Relaxed structures from a DFT study of GaMe3 adsorbed on bare β-Ga2O3(010)

They can include metastable forms and reference structures, such as a clean host or a free molecule. Learned potentials proposed many of the starting structures, and made any amorphous part.

A slab (C3Ga49H9O72), relaxed in r2SCAN+rVV10 with the first 40 atoms held:
133
Lattice="11.595 0 0 -2.9132 11.8541 0 0 0 29" pbc="T T F"
O 1.456 0.069 5.014
O 7.253 0.069 5.014
O 1.499 3.641 5.036
O 7.296 3.641 5.036
O 4.134 3.983 5
O 9.931 3.983 5
O -1.263 7.878 5.001
O 4.535 7.878 5.001
O 1.372 8.219 5.035
O 7.17 8.219 5.035
O 1.415 11.791 5.014
O 7.213 11.791 5.014
Ga 1.415 1.8 5.404
Ga 7.213 1.8 5.404
Ga -0.049 4.481 5.366
Ga 5.748 4.481 5.366
Ga 2.92 7.38 5.366
Ga 8.718 7.38 5.366
Ga 1.456 10.06 5.404
Ga 7.253 10.06 5.404
Ga 4.34 0.983 6.488
Ga 10.137 0.983 6.488
Ga 3.006 4.064 6.47
Ga 8.803 4.064 6.47
Ga -0.135 7.796 6.471
Ga 5.663 7.796 6.471
Ga -1.469 10.877 6.488
Ga 4.329 10.877 6.488
O 0.099 5.854 6.574
O 5.896 5.854 6.574
O 2.772 6.006 6.574
O 8.57 6.006 6.574
O 0.068 2.008 6.723
O 5.866 2.008 6.723
O 2.818 2.07 6.684
O 8.616 2.07 6.684
O 0.053 9.79 6.684
O 5.85 9.79 6.684
O 2.803 9.852 6.723
O 8.6 9.852 6.723
O -1.316 7.783 8.042
O 4.295 0.01 8.089
O 10.091 0.007 8.094
O 1.562 3.882 8.114
O 7.328 3.866 8.137
O 4.181 4.084 8.067
O 9.963 4.068 8.054
O 4.478 7.802 8.072
O 1.308 7.985 8.116
O 7.098 7.984 8.137
O -1.422 11.842 8.117
O 4.391 11.837 8.102
Ga 1.332 1.895 8.243
Ga -0.004 4.903 8.184
Ga 5.796 4.94 8.205
Ga 2.855 6.942 8.194
Ga 8.662 6.947 8.188
Ga 7.342 9.959 8.201
Ga 7.114 1.892 8.254
Ga 1.55 9.957 8.253
Ga 2.977 4.035 9.547
Ga 8.771 4.012 9.54
Ga -0.14 7.826 9.537
Ga 4.299 1.01 9.609
Ga 10.117 1.034 9.603
Ga 5.65 7.851 9.564
O 8.594 9.953 9.645
Ga 4.336 10.85 9.632
O 0.121 1.906 9.714
O 8.552 2.035 9.67
O 2.757 2.065 9.655
O 0.04 5.918 9.68
O 5.794 5.949 9.734
O 8.547 5.917 9.678
O 2.858 5.958 9.724
O 0.109 9.814 9.664
O 5.928 9.808 9.693
Ga -1.409 10.883 9.689
O 5.955 1.785 9.766
O 2.717 10.005 9.758
O 10.019 3.978 11.043
O -1.451 7.86 10.988
O 7.274 3.827 11.095
O 1.483 3.891 11.102
O 4.229 3.894 11.067
O 1.302 7.984 11.077
O 4.395 8.028 11.15
Ga 7.504 9.984 11.137
O 10.035 0.035 11.199
O 4.161 0.093 11.232
O 7.138 8.028 11.191
Ga 1.248 1.905 11.328
Ga 5.761 4.893 11.294
Ga -0.043 4.982 11.302
Ga 8.645 6.859 11.286
Ga 2.837 6.961 11.315
Ga 1.42 9.993 11.341
O 4.464 11.674 11.311
O -1.464 11.832 11.28
Ga 7.096 1.813 11.369
Ga 4.306 1.472 12.435
Ga 8.687 4.105 12.362
Ga 2.882 4.163 12.381
Ga 5.732 7.628 12.439
Ga -0.152 7.773 12.35
Ga 4.22 10.207 12.408
Ga 10.114 1.328 12.513
O -0.096 9.586 12.615
O 8.584 2.265 12.707
O 5.937 1.92 12.808
O 0.08 2.049 12.757
O 2.774 2.337 12.782
O 8.603 5.836 12.778
O 2.873 5.894 12.772
O 5.768 5.904 12.789
O -0.048 6.042 12.767
O 2.576 9.845 12.793
O 8.442 9.987 12.75
Ga -1.456 10.841 12.902
O 5.686 9.367 13.146
H 8.861 0.285 14.145
Ga 7.255 9.9 14.257
H 10.611 0.562 14.582
H 1.4 0.892 14.612
H 7.781 7.438 14.642
C -1.148 11.722 14.613
C 6.817 11.768 14.708
H -0.075 11.719 14.824
C 7.663 8.309 15.294
H -1.627 11.156 15.416
H 9.439 0.066 15.751
H 8.605 8.437 15.832
H 6.883 8.094 16.026

A slab (C3Ga49H9O72), relaxed in r2SCAN+rVV10 with the first 40 atoms held:
133
Lattice="11.595 0 0 -2.9132 11.8541 0 0 0 29" pbc="T T F"
O 1.456 0.069 5.014
O 7.253 0.069 5.014
O 1.499 3.641 5.036
O 7.296 3.641 5.036
O 4.134 3.983 5
O 9.931 3.983 5
O -1.263 7.878 5.001
O 4.535 7.878 5.001
O 1.372 8.219 5.035
O 7.17 8.219 5.035
O 1.415 11.791 5.014
O 7.213 11.791 5.014
Ga 1.415 1.8 5.404
Ga 7.213 1.8 5.404
Ga -0.049 4.481 5.366
Ga 5.748 4.481 5.366
Ga 2.92 7.38 5.366
Ga 8.718 7.38 5.366
Ga 1.456 10.06 5.404
Ga 7.253 10.06 5.404
Ga 4.34 0.983 6.488
Ga 10.137 0.983 6.488
Ga 3.006 4.064 6.47
Ga 8.803 4.064 6.47
Ga -0.135 7.796 6.471
Ga 5.663 7.796 6.471
Ga -1.469 10.877 6.488
Ga 4.329 10.877 6.488
O 0.099 5.854 6.574
O 5.896 5.854 6.574
O 2.772 6.006 6.574
O 8.57 6.006 6.574
O 0.068 2.008 6.723
O 5.866 2.008 6.723
O 2.818 2.07 6.684
O 8.616 2.07 6.684
O 0.053 9.79 6.684
O 5.85 9.79 6.684
O 2.803 9.852 6.723
O 8.6 9.852 6.723
O -1.316 7.783 8.042
O 4.295 0.01 8.089
O 10.091 0.007 8.094
O 1.561 3.882 8.114
O 7.328 3.866 8.136
O 4.181 4.084 8.067
O 9.963 4.068 8.054
O 4.477 7.802 8.071
O 1.307 7.986 8.116
O 7.098 7.985 8.137
O -1.422 11.842 8.117
O 4.391 11.837 8.102
Ga 1.331 1.895 8.243
Ga -0.004 4.903 8.184
Ga 5.796 4.94 8.205
Ga 2.854 6.942 8.194
Ga 8.661 6.947 8.188
Ga 7.342 9.959 8.201
Ga 7.114 1.892 8.254
Ga 1.55 9.957 8.253
Ga 2.976 4.035 9.547
Ga 8.771 4.012 9.539
Ga -0.14 7.827 9.537
Ga 4.298 1.01 9.609
Ga 10.116 1.034 9.602
Ga 5.649 7.851 9.564
O 8.593 9.953 9.646
Ga 4.336 10.85 9.632
O 0.12 1.905 9.715
O 8.552 2.036 9.67
O 2.756 2.065 9.656
O 0.039 5.919 9.681
O 5.794 5.949 9.734
O 8.547 5.917 9.678
O 2.857 5.958 9.723
O 0.109 9.815 9.664
O 5.928 9.809 9.693
Ga -1.41 10.884 9.69
O 5.954 1.786 9.766
O 2.716 10.005 9.758
O 10.018 3.978 11.043
O -1.452 7.86 10.988
O 7.273 3.827 11.096
O 1.482 3.891 11.103
O 4.228 3.895 11.067
O 1.301 7.985 11.077
O 4.394 8.027 11.148
Ga 7.502 9.984 11.137
O 10.034 0.036 11.199
O 4.161 0.093 11.232
O 7.137 8.029 11.191
Ga 1.247 1.905 11.328
Ga 5.76 4.894 11.295
Ga -0.044 4.982 11.302
Ga 8.643 6.859 11.286
Ga 2.836 6.961 11.314
Ga 1.419 9.993 11.341
O 4.463 11.675 11.31
O -1.464 11.832 11.281
Ga 7.094 1.814 11.369
Ga 4.305 1.472 12.435
Ga 8.686 4.106 12.362
Ga 2.881 4.163 12.381
Ga 5.73 7.63 12.439
Ga -0.153 7.773 12.35
Ga 4.218 10.211 12.408
Ga 10.112 1.33 12.511
O -0.098 9.586 12.616
O 8.583 2.267 12.708
O 5.935 1.919 12.808
O 0.079 2.049 12.757
O 2.773 2.337 12.782
O 8.602 5.837 12.778
O 2.872 5.894 12.772
O 5.767 5.906 12.789
O -0.049 6.042 12.767
O 2.574 9.845 12.793
O 8.439 9.988 12.751
Ga -1.458 10.84 12.903
O 5.683 9.369 13.143
H 8.852 0.289 14.145
Ga 7.249 9.905 14.257
H 10.599 0.569 14.589
H 1.392 0.888 14.615
H 7.793 7.447 14.642
C -1.155 11.719 14.616
C 6.807 11.771 14.71
H -0.084 11.716 14.832
C 7.648 8.313 15.297
H -1.638 11.151 15.417
H 9.425 0.063 15.752
H 8.573 8.446 15.862
H 6.85 8.085 16.004

A slab (C3Ga49H9O72), relaxed in r2SCAN+rVV10 with the first 40 atoms held:
133
Lattice="11.595 0 0 -2.9132 11.8541 0 0 0 29" pbc="T T F"
O 1.456 0.069 5.014
O 7.253 0.069 5.014
O 1.499 3.641 5.036
O 7.296 3.641 5.036
O 4.134 3.983 5
O 9.931 3.983 5
O -1.263 7.878 5.001
O 4.535 7.878 5.001
O 1.372 8.219 5.035
O 7.17 8.219 5.035
O 1.415 11.791 5.014
O 7.213 11.791 5.014
Ga 1.415 1.8 5.404
Ga 7.213 1.8 5.404
Ga -0.049 4.481 5.366
Ga 5.748 4.481 5.366
Ga 2.92 7.38 5.366
Ga 8.718 7.38 5.366
Ga 1.456 10.06 5.404
Ga 7.253 10.06 5.404
Ga 4.34 0.983 6.488
Ga 10.137 0.983 6.488
Ga 3.006 4.064 6.47
Ga 8.803 4.064 6.47
Ga -0.135 7.796 6.471
Ga 5.663 7.796 6.471
Ga -1.469 10.877 6.488
Ga 4.329 10.877 6.488
O 0.099 5.854 6.574
O 5.896 5.854 6.574
O 2.772 6.006 6.574
O 8.57 6.006 6.574
O 0.068 2.008 6.723
O 5.866 2.008 6.723
O 2.818 2.07 6.684
O 8.616 2.07 6.684
O 0.053 9.79 6.684
O 5.85 9.79 6.684
O 2.803 9.852 6.723
O 8.6 9.852 6.723
O 1.495 0 8.09
O 4.293 0.002 8.088
O 7.285 0.003 8.087
O 10.092 0.006 8.091
O 1.562 3.881 8.133
O 7.359 3.882 8.122
O 4.179 4.074 8.067
O 9.982 4.074 8.058
O -1.312 7.785 8.064
O 4.495 7.786 8.074
O 1.312 7.977 8.131
O 7.114 7.98 8.134
Ga 1.33 1.908 8.244
Ga 7.126 1.91 8.243
Ga 0.007 4.92 8.19
Ga 5.802 4.919 8.188
Ga 2.873 6.945 8.189
Ga 8.663 6.936 8.198
Ga 1.542 9.947 8.246
Ga 7.341 9.951 8.25
Ga 4.325 1.016 9.595
Ga 10.124 1.019 9.601
Ga 3.001 4.025 9.566
Ga 8.799 4.028 9.55
Ga -0.139 7.831 9.564
Ga 5.685 7.836 9.581
Ga -1.453 10.838 9.598
Ga 4.348 10.837 9.59
O 0.15 1.872 9.737
O 5.932 1.887 9.731
O 2.773 2.057 9.668
O 8.567 2.057 9.659
O 0.046 5.925 9.703
O 2.837 5.937 9.709
O 5.839 5.926 9.697
O 8.637 5.936 9.719
O 0.101 9.796 9.666
O 5.9 9.804 9.659
O 2.733 9.979 9.736
O 8.523 9.992 9.746
O 1.533 3.868 11.138
O 7.319 3.858 11.105
O 10.061 3.91 11.068
O 4.249 3.955 11.1
O -1.379 7.923 11.1
O 4.427 7.935 11.107
O 1.365 7.999 11.135
O 4.239 0.063 11.203
O 10.038 0.094 11.221
O 7.148 7.994 11.151
O -1.351 11.778 11.212
O 4.438 11.806 11.19
Ga 1.333 1.857 11.324
Ga 7.123 1.879 11.315
Ga -0.01 4.933 11.29
Ga 5.802 4.95 11.288
Ga 2.893 6.944 11.267
Ga 8.672 6.918 11.325
Ga 1.556 9.987 11.33
Ga 7.348 9.998 11.347
Ga 4.395 1.406 12.432
Ga 10.183 1.468 12.425
Ga 2.927 4.088 12.436
Ga 8.719 4.135 12.392
Ga -0.035 7.717 12.431
Ga -1.492 10.411 12.425
Ga 4.312 10.462 12.424
Ga 5.74 7.75 12.485
O 2.837 2.236 12.726
O 0.06 9.578 12.745
O 5.875 9.645 12.698
O 5.998 1.937 12.794
O 0.204 1.961 12.795
O 8.633 2.299 12.768
O 2.849 5.875 12.758
O 8.691 5.86 12.794
O 0.02 5.969 12.76
O 5.812 5.977 12.751
O 2.703 9.941 12.796
O 8.496 9.914 12.807
H 4.111 8.163 13.854
H 1.142 8.184 14.561
H 4.102 4.015 14.736
H 5.343 7.074 14.706
Ga 2.854 6.302 14.755
C 4.384 7.594 14.76
H 2.341 3.724 14.948
H 0.291 6.679 15.073
C 3.176 4.392 15.197
C 1.193 7.279 15.186
H 4.415 8.339 15.556
H 1.229 7.66 16.211
H 3.33 4.259 16.272

A slab (C3Ga49H9O72), relaxed in r2SCAN+rVV10 with the first 40 atoms held:
133
Lattice="11.595 0 0 -2.9132 11.8541 0 0 0 29" pbc="T T F"
O 1.456 0.069 5.014
O 7.253 0.069 5.014
O 1.499 3.641 5.036
O 7.296 3.641 5.036
O 4.134 3.983 5
O 9.931 3.983 5
O -1.263 7.878 5.001
O 4.535 7.878 5.001
O 1.372 8.219 5.035
O 7.17 8.219 5.035
O 1.415 11.791 5.014
O 7.213 11.791 5.014
Ga 1.415 1.8 5.404
Ga 7.213 1.8 5.404
Ga -0.049 4.481 5.366
Ga 5.748 4.481 5.366
Ga 2.92 7.38 5.366
Ga 8.718 7.38 5.366
Ga 1.456 10.06 5.404
Ga 7.253 10.06 5.404
Ga 4.34 0.983 6.488
Ga 10.137 0.983 6.488
Ga 3.006 4.064 6.47
Ga 8.803 4.064 6.47
Ga -0.135 7.796 6.471
Ga 5.663 7.796 6.471
Ga -1.469 10.877 6.488
Ga 4.329 10.877 6.488
O 0.099 5.854 6.574
O 5.896 5.854 6.574
O 2.772 6.006 6.574
O 8.57 6.006 6.574
O 0.068 2.008 6.723
O 5.866 2.008 6.723
O 2.818 2.07 6.684
O 8.616 2.07 6.684
O 0.053 9.79 6.684
O 5.85 9.79 6.684
O 2.803 9.852 6.723
O 8.6 9.852 6.723
O 1.494 0 8.09
O 4.293 0.002 8.088
O 7.285 0.003 8.086
O 10.092 0.006 8.091
O 1.562 3.881 8.133
O 7.359 3.883 8.122
O 4.179 4.074 8.067
O 9.982 4.074 8.058
O -1.312 7.785 8.064
O 4.495 7.786 8.074
O 1.312 7.977 8.131
O 7.113 7.98 8.134
Ga 1.33 1.908 8.244
Ga 7.126 1.91 8.243
Ga 0.007 4.92 8.19
Ga 5.802 4.919 8.188
Ga 2.872 6.945 8.188
Ga 8.662 6.936 8.198
Ga 1.542 9.947 8.246
Ga 7.341 9.951 8.25
Ga 4.325 1.017 9.594
Ga 10.124 1.019 9.601
Ga 3.001 4.025 9.566
Ga 8.798 4.028 9.55
Ga -0.14 7.832 9.564
Ga 5.684 7.836 9.581
Ga -1.454 10.839 9.599
Ga 4.347 10.837 9.59
O 0.15 1.872 9.737
O 5.932 1.887 9.731
O 2.772 2.057 9.668
O 8.566 2.057 9.659
O 0.045 5.925 9.703
O 2.836 5.937 9.708
O 5.838 5.926 9.697
O 8.636 5.936 9.719
O 0.1 9.796 9.665
O 5.9 9.804 9.659
O 2.732 9.979 9.736
O 8.522 9.992 9.746
O 1.532 3.868 11.139
O 7.318 3.859 11.105
O 10.06 3.91 11.067
O 4.248 3.955 11.101
O -1.38 7.923 11.099
O 4.426 7.936 11.106
O 1.363 8 11.134
O 4.238 0.064 11.203
O 10.037 0.094 11.221
O 7.146 7.994 11.15
O -1.352 11.778 11.213
O 4.437 11.807 11.19
Ga 1.332 1.858 11.325
Ga 7.121 1.879 11.315
Ga -0.011 4.933 11.29
Ga 5.801 4.95 11.288
Ga 2.891 6.945 11.266
Ga 8.671 6.918 11.325
Ga 1.555 9.987 11.33
Ga 7.346 9.999 11.347
Ga 4.393 1.407 12.432
Ga 10.182 1.468 12.425
Ga 2.926 4.089 12.436
Ga 8.718 4.135 12.392
Ga -0.036 7.718 12.431
Ga -1.493 10.411 12.425
Ga 4.311 10.463 12.424
Ga 5.738 7.75 12.485
O 2.835 2.237 12.725
O 0.058 9.579 12.744
O 5.874 9.646 12.698
O 5.996 1.938 12.794
O 0.202 1.962 12.795
O 8.631 2.3 12.768
O 2.848 5.876 12.757
O 8.69 5.86 12.794
O 0.018 5.97 12.759
O 5.811 5.978 12.751
O 2.702 9.941 12.795
O 8.495 9.915 12.807
H 4.111 8.156 13.85
H 1.139 8.184 14.563
H 4.099 4.012 14.732
H 5.34 7.073 14.711
Ga 2.851 6.302 14.754
C 4.381 7.593 14.76
H 2.337 3.724 14.941
H 0.288 6.677 15.071
C 3.173 4.391 15.191
C 1.19 7.278 15.186
H 4.409 8.342 15.553
H 1.225 7.657 16.212
H 3.325 4.256 16.267

A slab (C3Ga49H9O72), relaxed in r2SCAN+rVV10 with the first 40 atoms held:
133
Lattice="11.595 0 0 -2.9132 11.8541 0 0 0 29" pbc="T T F"
O 1.456 0.069 5.014
O 7.253 0.069 5.014
O 1.499 3.641 5.036
O 7.296 3.641 5.036
O 4.134 3.983 5
O 9.931 3.983 5
O -1.263 7.878 5.001
O 4.535 7.878 5.001
O 1.372 8.219 5.035
O 7.17 8.219 5.035
O 1.415 11.791 5.014
O 7.213 11.791 5.014
Ga 1.415 1.8 5.404
Ga 7.213 1.8 5.404
Ga -0.049 4.481 5.366
Ga 5.748 4.481 5.366
Ga 2.92 7.38 5.366
Ga 8.718 7.38 5.366
Ga 1.456 10.06 5.404
Ga 7.253 10.06 5.404
Ga 4.34 0.983 6.488
Ga 10.137 0.983 6.488
Ga 3.006 4.064 6.47
Ga 8.803 4.064 6.47
Ga -0.135 7.796 6.471
Ga 5.663 7.796 6.471
Ga -1.469 10.877 6.488
Ga 4.329 10.877 6.488
O 0.099 5.854 6.574
O 5.896 5.854 6.574
O 2.772 6.006 6.574
O 8.57 6.006 6.574
O 0.068 2.008 6.723
O 5.866 2.008 6.723
O 2.818 2.07 6.684
O 8.616 2.07 6.684
O 0.053 9.79 6.684
O 5.85 9.79 6.684
O 2.803 9.852 6.723
O 8.6 9.852 6.723
O 1.491 0.004 8.088
O 4.29 0.006 8.09
O 7.287 0 8.091
O 10.094 0.003 8.087
O 1.558 3.883 8.132
O 7.352 3.88 8.134
O 4.183 4.075 8.064
O 9.971 4.074 8.073
O -1.309 7.785 8.067
O 4.484 7.786 8.059
O 1.309 7.979 8.133
O 7.106 7.978 8.122
Ga 1.328 1.913 8.246
Ga 7.125 1.909 8.25
Ga -0.002 4.915 8.189
Ga 5.803 4.923 8.198
Ga 2.864 6.939 8.19
Ga 8.664 6.941 8.188
Ga 1.541 9.952 8.244
Ga 7.34 9.95 8.243
Ga 4.324 1.021 9.598
Ga 10.118 1.023 9.59
Ga 3.01 4.029 9.563
Ga 8.781 4.024 9.581
Ga -0.13 7.835 9.566
Ga 5.667 7.832 9.55
Ga -1.454 10.843 9.594
Ga 4.341 10.841 9.601
O 0.138 1.881 9.736
O 5.943 1.868 9.746
O 2.77 2.064 9.666
O 8.565 2.056 9.66
O 0.034 5.923 9.709
O 2.825 5.935 9.703
O 5.829 5.924 9.719
O 8.627 5.934 9.697
O 0.098 9.803 9.668
O 5.899 9.803 9.659
O 2.721 9.988 9.737
O 8.533 9.973 9.731
O 1.506 3.861 11.135
O 4.249 3.937 11.1
O 10.038 3.925 11.106
O -1.379 7.905 11.1
O 1.338 7.992 11.138
O 4.405 7.95 11.068
O 7.147 8.002 11.105
O 4.221 0.082 11.212
O 10.028 0.054 11.19
O 7.318 3.866 11.151
O -1.369 11.797 11.203
O 4.428 11.766 11.221
Ga 1.314 1.873 11.331
Ga 7.118 1.861 11.347
Ga -0.022 4.915 11.267
Ga 5.793 4.942 11.325
Ga 2.881 6.927 11.29
Ga 8.664 6.91 11.288
Ga 1.538 10.002 11.324
Ga 7.343 9.981 11.314
Ga 4.363 1.449 12.425
Ga 10.154 1.398 12.424
Ga 2.905 4.143 12.431
Ga 5.747 7.725 12.392
Ga -0.057 7.771 12.436
Ga 4.282 10.391 12.424
Ga -1.524 10.454 12.432
Ga 8.726 4.111 12.485
O 8.591 2.215 12.698
O 2.811 2.282 12.744
O 0.034 9.623 12.726
O 0.168 1.919 12.796
O 5.969 1.946 12.807
O 2.851 5.891 12.759
O 8.654 5.883 12.751
O 0.021 5.985 12.758
O 5.775 6 12.794
O 5.833 9.561 12.768
O 2.667 9.899 12.795
O 8.468 9.923 12.794
H 10.353 3.698 13.856
H 1.727 3.678 14.56
H 9.121 4.787 14.707
H -1.232 7.846 14.732
C 10.081 4.267 14.761
Ga 0.015 5.558 14.754
H 0.528 8.138 14.948
H 2.579 5.182 15.073
C 1.677 4.582 15.186
C -0.306 7.469 15.195
H 10.049 3.523 15.558
H 1.641 4.2 16.21
H -0.463 7.601 16.27

A slab (C3Ga49H9O72), relaxed in r2SCAN+rVV10 with the first 40 atoms held:
133
Lattice="11.595 0 0 -2.9132 11.8541 0 0 0 29" pbc="T T F"
O 1.456 0.069 5.014
O 7.253 0.069 5.014
O 1.499 3.641 5.036
O 7.296 3.641 5.036
O 4.134 3.983 5
O 9.931 3.983 5
O -1.263 7.878 5.001
O 4.535 7.878 5.001
O 1.372 8.219 5.035
O 7.17 8.219 5.035
O 1.415 11.791 5.014
O 7.213 11.791 5.014
Ga 1.415 1.8 5.404
Ga 7.213 1.8 5.404
Ga -0.049 4.481 5.366
Ga 5.748 4.481 5.366
Ga 2.92 7.38 5.366
Ga 8.718 7.38 5.366
Ga 1.456 10.06 5.404
Ga 7.253 10.06 5.404
Ga 4.34 0.983 6.488
Ga 10.137 0.983 6.488
Ga 3.006 4.064 6.47
Ga 8.803 4.064 6.47
Ga -0.135 7.796 6.471
Ga 5.663 7.796 6.471
Ga -1.469 10.877 6.488
Ga 4.329 10.877 6.488
O 0.099 5.854 6.574
O 5.896 5.854 6.574
O 2.772 6.006 6.574
O 8.57 6.006 6.574
O 0.068 2.008 6.723
O 5.866 2.008 6.723
O 2.818 2.07 6.684
O 8.616 2.07 6.684
O 0.053 9.79 6.684
O 5.85 9.79 6.684
O 2.803 9.852 6.723
O 8.6 9.852 6.723
O 4.481 7.783 8.042
O 4.294 0.007 8.094
O 10.092 0.01 8.089
O 1.53 3.866 8.137
O 7.359 3.882 8.114
O 4.165 4.068 8.054
O 9.979 4.084 8.067
O -1.32 7.802 8.071
O 1.3 7.985 8.137
O 7.105 7.985 8.116
O -1.407 11.837 8.102
O 4.375 11.842 8.117
Ga 7.129 1.895 8.243
Ga -0.002 4.94 8.205
Ga 5.793 4.903 8.184
Ga 2.864 6.947 8.188
Ga 8.652 6.942 8.194
Ga 1.544 9.959 8.201
Ga 1.317 1.892 8.254
Ga 7.347 9.957 8.254
Ga 2.973 4.012 9.54
Ga 8.774 4.035 9.547
Ga 5.657 7.827 9.537
Ga 4.318 1.034 9.603
Ga 10.096 1.01 9.609
Ga -0.148 7.852 9.564
O 2.796 9.953 9.646
Ga -1.462 10.851 9.632
O 5.917 1.906 9.715
O 2.754 2.035 9.67
O 8.554 2.065 9.655
O -0.004 5.949 9.734
O 2.749 5.917 9.678
O 5.837 5.918 9.681
O 8.655 5.958 9.724
O 0.13 9.809 9.693
O 5.906 9.815 9.664
Ga 4.387 10.884 9.69
O 0.157 1.785 9.766
O 8.514 10.005 9.758
O 4.221 3.979 11.043
O 4.345 7.86 10.988
O 1.476 3.827 11.095
O 7.279 3.891 11.103
O 10.025 3.895 11.067
O -1.404 8.028 11.149
O 7.098 7.984 11.077
Ga 1.705 9.984 11.137
O 4.236 0.035 11.199
O 9.958 0.093 11.232
O 1.339 8.028 11.191
Ga 7.043 1.905 11.329
Ga -0.038 4.894 11.294
Ga 5.754 4.982 11.303
Ga 2.846 6.859 11.286
Ga 8.634 6.961 11.315
Ga 7.216 9.993 11.341
O -1.335 11.674 11.311
O 4.333 11.832 11.281
Ga 1.297 1.813 11.369
Ga 10.102 1.472 12.435
Ga 2.888 4.105 12.362
Ga 8.678 4.163 12.381
Ga -0.067 7.629 12.439
Ga 5.644 7.774 12.35
Ga -1.579 10.209 12.408
Ga 4.314 1.328 12.513
O 5.7 9.586 12.615
O 2.785 2.266 12.707
O 0.137 1.92 12.808
O 5.875 2.049 12.757
O 8.57 2.337 12.782
O 2.804 5.836 12.778
O -0.031 5.905 12.789
O 8.669 5.894 12.772
O 5.748 6.042 12.768
O 8.372 9.845 12.793
O 2.642 9.987 12.752
Ga 4.34 10.841 12.903
O -0.113 9.368 13.144
H 3.057 0.288 14.145
Ga 1.453 9.904 14.258
H 4.806 0.568 14.585
H 7.193 0.889 14.615
C 4.646 11.72 14.615
H 1.98 7.443 14.653
C 1.013 11.771 14.709
H 5.718 11.718 14.826
C 1.853 8.315 15.302
H 4.167 11.151 15.416
H 3.633 0.066 15.751
H 2.786 8.445 15.853
H 1.062 8.101 16.023
